Relaxed structures from a DFT study of CH2CHCHC adsorbed on Si-terminated NbSi2(10-12)

They can include metastable forms and reference structures, such as a clean host or a free molecule. Learned potentials proposed many of the starting structures, and made any amorphous part.

A slab (C4H4Nb27Si60), relaxed in rev-vdW-DF2 with the first 45 atoms held:
95
Lattice="14.3393 0 0 -4.658 10.7008 0 0 0 25" pbc="T T F"
Si 10.837 1.617 6
Si 6.56 2.243 6.037
Si -0.275 5.184 6
Si 9.787 5.81 6.037
Si 2.952 8.751 6
Si -1.325 9.377 6.037
Si 13.782 0.504 6.487
Si 2.67 4.071 6.487
Si 5.897 7.638 6.487
Nb 8.364 0.541 6.881
Si 4.105 1.081 6.863
Nb 11.592 4.108 6.881
Si 7.332 4.648 6.863
Nb 0.479 7.674 6.881
Si 10.559 8.215 6.863
Nb 0.284 2.986 7.313
Nb 3.511 6.553 7.313
Nb 6.738 10.12 7.313
Nb 1.702 0.082 7.744
Nb 4.929 3.648 7.744
Nb 8.156 7.215 7.744
Si 9.119 3.031 7.763
Si -1.993 6.598 7.763
Si 1.234 10.165 7.763
Si 12.238 1.901 8.138
Si 1.126 5.468 8.138
Si 4.353 9.035 8.138
Si 6.803 2.023 8.588
Si 2.526 2.649 8.626
Si 10.03 5.59 8.588
Si 5.753 6.216 8.626
Si -1.082 9.157 8.588
Si 8.981 9.783 8.626
Si 9.748 0.911 9.076
Si -1.364 4.478 9.076
Si 1.863 8.045 9.076
Nb 4.331 0.947 9.47
Si 0.071 1.487 9.451
Nb 7.558 4.514 9.47
Si 3.298 5.054 9.451
Nb 10.785 8.081 9.47
Si 6.525 8.621 9.451
Nb 10.589 3.393 9.901
Nb -0.523 6.96 9.901
Nb 2.704 10.526 9.901
Nb 12.004 0.49 10.294
Si 5.097 3.428 10.35
Nb 0.888 4.053 10.325
Si 8.327 7.006 10.315
Nb 4.129 7.618 10.302
Si -2.805 10.555 10.312
Si 8.223 2.297 10.705
Si 11.447 5.865 10.709
Si 0.341 9.426 10.7
Si 2.77 2.417 11.138
Si 12.843 3.058 11.171
Si 1.742 6.607 11.179
Si 9.186 9.568 11.236
Si 4.934 10.188 11.153
Si 5.987 6.002 11.29
Si 5.699 1.307 11.691
Si -2.178 8.453 11.707
Si 8.88 4.893 11.804
Nb 6.767 8.559 12.01
Nb 0.308 1.364 12.052
Nb 3.6 4.899 12.128
Si 10.492 1.878 12.169
Si -0.659 5.476 12.187
Si 2.551 9.03 12.208
Nb 3.34 0.16 12.389
Nb 9.825 7.336 12.39
Nb 6.557 3.754 12.522
Nb 0.089 8.008 12.847
Si 12.281 0.27 12.928
Nb 7.963 0.89 12.851
Nb 11.19 4.453 12.872
Si 4.353 7.449 12.91
Si 1.209 3.775 12.991
Si 7.466 6.388 13.24
Si -3.719 9.732 13.213
Si 3.306 2.494 13.459
Si 12.895 2.684 13.576
Si 8.998 3.193 13.608
Si 1.669 6.142 13.603
Si -2.19 6.854 13.59
Si 5.053 9.865 13.567
Si 1.038 10.419 13.6
C 4.652 3.776 13.743
C 5.64 3.505 14.727
C 6.797 5.806 14.95
C 6.746 4.315 15.038
H 5.79 6.243 15.05
H 5.662 2.505 15.185
H 7.488 3.848 15.693
H 7.447 6.222 15.735

A slab (C4H4Nb27Si60), relaxed in rev-vdW-DF2 with the first 45 atoms held:
95
Lattice="14.3393 0 0 -4.658 10.7008 0 0 0 25" pbc="T T F"
Si 10.837 1.617 6
Si 6.56 2.243 6.037
Si -0.275 5.184 6
Si 9.787 5.81 6.037
Si 2.952 8.751 6
Si -1.325 9.377 6.037
Si 13.782 0.504 6.487
Si 2.67 4.071 6.487
Si 5.897 7.638 6.487
Nb 8.364 0.541 6.881
Si 4.105 1.081 6.863
Nb 11.592 4.108 6.881
Si 7.332 4.648 6.863
Nb 0.479 7.674 6.881
Si 10.559 8.215 6.863
Nb 0.284 2.986 7.313
Nb 3.511 6.553 7.313
Nb 6.738 10.12 7.313
Nb 1.702 0.082 7.744
Nb 4.929 3.648 7.744
Nb 8.156 7.215 7.744
Si 9.119 3.031 7.763
Si -1.993 6.598 7.763
Si 1.234 10.165 7.763
Si 12.238 1.901 8.138
Si 1.126 5.468 8.138
Si 4.353 9.035 8.138
Si 6.803 2.023 8.588
Si 2.526 2.649 8.626
Si 10.03 5.59 8.588
Si 5.753 6.216 8.626
Si -1.082 9.157 8.588
Si 8.981 9.783 8.626
Si 9.748 0.911 9.076
Si -1.364 4.478 9.076
Si 1.863 8.045 9.076
Nb 4.331 0.947 9.47
Si 0.071 1.487 9.451
Nb 7.558 4.514 9.47
Si 3.298 5.054 9.451
Nb 10.785 8.081 9.47
Si 6.525 8.621 9.451
Nb 10.589 3.393 9.901
Nb -0.523 6.96 9.901
Nb 2.704 10.526 9.901
Nb 12.018 0.489 10.312
Si 5.086 3.422 10.314
Nb 0.894 4.058 10.307
Si 8.334 7.001 10.338
Nb 4.115 7.63 10.303
Si -2.792 10.577 10.315
Si 8.222 2.299 10.704
Si 11.45 5.87 10.727
Si 0.334 9.434 10.695
Si 2.731 2.44 11.248
Si 12.835 3.066 11.184
Si 5.926 5.976 11.18
Si 1.724 6.631 11.167
Si 4.95 10.21 11.182
Si 9.182 9.541 11.339
Si 5.716 1.337 11.704
Si 8.931 4.889 11.69
Si -2.213 8.451 11.762
Nb 0.313 1.401 12.016
Nb 3.539 4.948 12.032
Nb 6.742 8.513 12.032
Si 10.467 1.897 12.225
Si -0.669 5.464 12.168
Si 2.588 9.038 12.204
Nb 3.381 0.213 12.38
Nb 6.581 3.767 12.394
Nb 9.789 7.279 12.536
Nb 7.968 0.883 12.861
Nb 11.18 4.456 12.904
Si 4.376 7.358 12.938
Nb 0.107 8.039 12.855
Si 12.246 0.227 12.95
Si 1.148 3.821 12.952
Si 4.19 2.636 13.209
Si 7.27 6.208 13.159
Si -3.603 9.916 13.248
Si 12.837 2.596 13.589
Si 8.893 3.269 13.579
Si 1.756 6.209 13.565
Si 4.892 9.713 13.58
Si 1.042 10.433 13.583
Si -1.962 6.872 13.732
C 10.792 6.149 14.256
C 9.68 6.755 14.901
C 9.436 8.13 15.002
C -3.89 9.227 15.031
H 8.853 6.093 15.2
H 8.418 8.416 15.283
H -2.905 8.877 15.386
H -4.217 10.053 15.681

A slab (C4H4Nb27Si60), relaxed in rev-vdW-DF2 with the first 45 atoms held:
95
Lattice="14.3393 0 0 -4.658 10.7008 0 0 0 25" pbc="T T F"
Si 10.837 1.617 6
Si 6.56 2.243 6.037
Si -0.275 5.184 6
Si 9.787 5.81 6.037
Si 2.952 8.751 6
Si -1.325 9.377 6.037
Si 13.782 0.504 6.487
Si 2.67 4.071 6.487
Si 5.897 7.638 6.487
Nb 8.364 0.541 6.881
Si 4.105 1.081 6.863
Nb 11.592 4.108 6.881
Si 7.332 4.648 6.863
Nb 0.479 7.674 6.881
Si 10.559 8.215 6.863
Nb 0.284 2.986 7.313
Nb 3.511 6.553 7.313
Nb 6.738 10.12 7.313
Nb 1.702 0.082 7.744
Nb 4.929 3.648 7.744
Nb 8.156 7.215 7.744
Si 9.119 3.031 7.763
Si -1.993 6.598 7.763
Si 1.234 10.165 7.763
Si 12.238 1.901 8.138
Si 1.126 5.468 8.138
Si 4.353 9.035 8.138
Si 6.803 2.023 8.588
Si 2.526 2.649 8.626
Si 10.03 5.59 8.588
Si 5.753 6.216 8.626
Si -1.082 9.157 8.588
Si 8.981 9.783 8.626
Si 9.748 0.911 9.076
Si -1.364 4.478 9.076
Si 1.863 8.045 9.076
Nb 4.331 0.947 9.47
Si 0.071 1.487 9.451
Nb 7.558 4.514 9.47
Si 3.298 5.054 9.451
Nb 10.785 8.081 9.47
Si 6.525 8.621 9.451
Nb 10.589 3.393 9.901
Nb -0.523 6.96 9.901
Nb 2.704 10.526 9.901
Nb 12.004 0.495 10.307
Si 5.087 3.427 10.314
Nb 0.897 4.051 10.299
Si 8.297 6.988 10.297
Nb 4.12 7.626 10.306
Si -2.789 10.579 10.324
Si 8.224 2.303 10.709
Si 11.452 5.858 10.699
Si 0.339 9.435 10.701
Si 2.726 2.434 11.241
Si 12.835 3.057 11.178
Si 1.735 6.596 11.154
Si 4.948 10.19 11.166
Si 5.946 6.001 11.258
Si 9.166 9.572 11.269
Si 5.722 1.324 11.7
Si 8.926 4.888 11.699
Si -2.195 8.46 11.745
Nb 0.31 1.381 12.032
Nb 3.543 4.947 12.034
Nb 6.766 8.516 12.034
Si 10.455 1.901 12.22
Si 2.528 9.058 12.187
Si -0.657 5.507 12.278
Nb 9.768 7.318 12.334
Nb 3.384 0.204 12.435
Nb 6.578 3.768 12.398
Nb 11.188 4.452 12.837
Nb 0.098 8.044 12.844
Nb 7.978 0.901 12.868
Si 1.14 3.785 12.939
Si 4.337 7.418 12.935
Si 12.248 0.241 12.953
Si 4.2 2.666 13.187
Si 7.433 6.209 13.197
Si -3.615 9.836 13.297
Si 12.816 2.622 13.58
Si 8.923 3.316 13.604
Si 1.737 6.18 13.566
Si 4.991 9.791 13.569
Si -2.325 6.874 13.655
Si 1.125 10.549 13.767
C -0.423 9.614 14.226
C -1.586 10.139 14.808
C -2.833 9.334 15.058
H 3.075 0.43 15.281
C -2.621 7.837 15.307
H 10.814 7.404 15.764
H -3.422 9.794 15.866
H -1.779 7.687 16.006

A slab (C4H4Nb27Si60), relaxed in rev-vdW-DF2 with the first 45 atoms held:
95
Lattice="14.3393 0 0 -4.658 10.7008 0 0 0 25" pbc="T T F"
Si 10.837 1.617 6
Si 6.56 2.243 6.037
Si -0.275 5.184 6
Si 9.787 5.81 6.037
Si 2.952 8.751 6
Si -1.325 9.377 6.037
Si 13.782 0.504 6.487
Si 2.67 4.071 6.487
Si 5.897 7.638 6.487
Nb 8.364 0.541 6.881
Si 4.105 1.081 6.863
Nb 11.592 4.108 6.881
Si 7.332 4.648 6.863
Nb 0.479 7.674 6.881
Si 10.559 8.215 6.863
Nb 0.284 2.986 7.313
Nb 3.511 6.553 7.313
Nb 6.738 10.12 7.313
Nb 1.702 0.082 7.744
Nb 4.929 3.648 7.744
Nb 8.156 7.215 7.744
Si 9.119 3.031 7.763
Si -1.993 6.598 7.763
Si 1.234 10.165 7.763
Si 12.238 1.901 8.138
Si 1.126 5.468 8.138
Si 4.353 9.035 8.138
Si 6.803 2.023 8.588
Si 2.526 2.649 8.626
Si 10.03 5.59 8.588
Si 5.753 6.216 8.626
Si -1.082 9.157 8.588
Si 8.981 9.783 8.626
Si 9.748 0.911 9.076
Si -1.364 4.478 9.076
Si 1.863 8.045 9.076
Nb 4.331 0.947 9.47
Si 0.071 1.487 9.451
Nb 7.558 4.514 9.47
Si 3.298 5.054 9.451
Nb 10.785 8.081 9.47
Si 6.525 8.621 9.451
Nb 10.589 3.393 9.901
Nb -0.523 6.96 9.901
Nb 2.704 10.526 9.901
Nb 12.005 0.487 10.312
Si 5.09 3.429 10.318
Nb 0.899 4.073 10.303
Si 8.306 6.993 10.334
Nb 4.111 7.632 10.305
Si -2.792 10.565 10.318
Si 8.221 2.294 10.706
Si 11.456 5.862 10.708
Si 0.327 9.431 10.709
Si 2.735 2.434 11.242
Si 12.837 3.063 11.152
Si 1.721 6.623 11.155
Si 9.191 9.551 11.235
Si 4.944 10.181 11.212
Si 5.94 6.007 11.252
Si 5.697 1.332 11.713
Si 8.926 4.895 11.706
Si -2.225 8.469 11.784
Nb 0.314 1.406 12.025
Nb 3.528 4.947 12.041
Nb 6.758 8.521 12.05
Si 10.404 1.928 12.167
Si -0.628 5.472 12.179
Si 2.509 9.033 12.157
Nb 3.359 0.2 12.413
Nb 6.581 3.772 12.403
Nb 9.811 7.315 12.419
Si 12.359 0.505 12.898
Nb 7.95 0.894 12.866
Si 1.179 3.911 12.934
Nb 11.193 4.444 12.863
Nb 0.064 8.028 12.867
Si 4.348 7.521 12.951
Si 4.177 2.633 13.22
Si 7.397 6.191 13.215
Si -3.739 9.887 13.234
Si -1.174 2.981 13.583
Si 8.913 3.304 13.62
Si 1.909 6.402 13.575
Si -2.134 6.76 13.591
Si 1.03 10.433 13.611
Si 5.062 9.868 13.693
C 6.95 9.882 13.943
H 9.515 7.79 14.451
C 9.895 8.844 14.72
H -3.552 8.617 15.327
C 7.546 9.732 15.278
C 8.812 9.385 15.603
H 6.897 9.983 16.127
H 9.069 9.409 16.666

A slab (C4H4Nb27Si60), relaxed in rev-vdW-DF2 with the first 45 atoms held:
95
Lattice="14.3393 0 0 -4.658 10.7008 0 0 0 25" pbc="T T F"
Si 10.837 1.617 6
Si 6.56 2.243 6.037
Si -0.275 5.184 6
Si 9.787 5.81 6.037
Si 2.952 8.751 6
Si -1.325 9.377 6.037
Si 13.782 0.504 6.487
Si 2.67 4.071 6.487
Si 5.897 7.638 6.487
Nb 8.364 0.541 6.881
Si 4.105 1.081 6.863
Nb 11.592 4.108 6.881
Si 7.332 4.648 6.863
Nb 0.479 7.674 6.881
Si 10.559 8.215 6.863
Nb 0.284 2.986 7.313
Nb 3.511 6.553 7.313
Nb 6.738 10.12 7.313
Nb 1.702 0.082 7.744
Nb 4.929 3.648 7.744
Nb 8.156 7.215 7.744
Si 9.119 3.031 7.763
Si -1.993 6.598 7.763
Si 1.234 10.165 7.763
Si 12.238 1.901 8.138
Si 1.126 5.468 8.138
Si 4.353 9.035 8.138
Si 6.803 2.023 8.588
Si 2.526 2.649 8.626
Si 10.03 5.59 8.588
Si 5.753 6.216 8.626
Si -1.082 9.157 8.588
Si 8.981 9.783 8.626
Si 9.748 0.911 9.076
Si -1.364 4.478 9.076
Si 1.863 8.045 9.076
Nb 4.331 0.947 9.47
Si 0.071 1.487 9.451
Nb 7.558 4.514 9.47
Si 3.298 5.054 9.451
Nb 10.785 8.081 9.47
Si 6.525 8.621 9.451
Nb 10.589 3.393 9.901
Nb -0.523 6.96 9.901
Nb 2.704 10.526 9.901
Nb 12.012 0.501 10.307
Si 5.089 3.432 10.325
Nb 0.879 4.061 10.281
Si 8.311 6.986 10.319
Nb 4.122 7.627 10.326
Si -2.795 10.56 10.32
Si 8.225 2.296 10.712
Si 11.448 5.864 10.707
Si 0.329 9.443 10.707
Si 4.957 10.182 11.146
Si 12.833 3.054 11.153
Si 5.961 5.994 11.236
Si 1.714 6.618 11.206
Si 9.189 9.563 11.243
Si 2.702 2.44 11.268
Si 5.701 1.317 11.71
Si 8.926 4.889 11.709
Si -2.181 8.465 11.714
Nb 0.295 1.38 12.041
Nb 6.786 8.525 12.039
Nb 3.516 4.971 12.084
Si 10.47 1.926 12.223
Si -0.691 5.451 12.184
Si 2.533 9.055 12.168
Nb 3.35 0.204 12.405
Nb 6.589 3.76 12.408
Nb 9.813 7.331 12.405
Nb 0.094 8.01 12.82
Si 12.292 0.344 12.934
Nb 7.965 0.892 12.862
Si 1.167 3.899 12.884
Nb 11.183 4.464 12.865
Si 4.493 7.649 12.955
Si 4.201 2.61 13.211
Si 7.434 6.216 13.196
Si -3.699 9.771 13.211
Si 13.003 2.82 13.57
Si 8.909 3.299 13.614
Si -2.181 6.861 13.606
Si 5.291 10.146 13.568
Si 1.033 10.413 13.617
Si 1.734 6.302 13.971
C 3.654 6.379 13.955
C 4.098 5.748 15.195
H 5.168 5.63 15.395
C 1.725 5.54 15.754
H 1.083 4.656 15.902
C 3.163 5.293 16.068
H 1.304 6.334 16.402
H 3.452 4.752 16.974
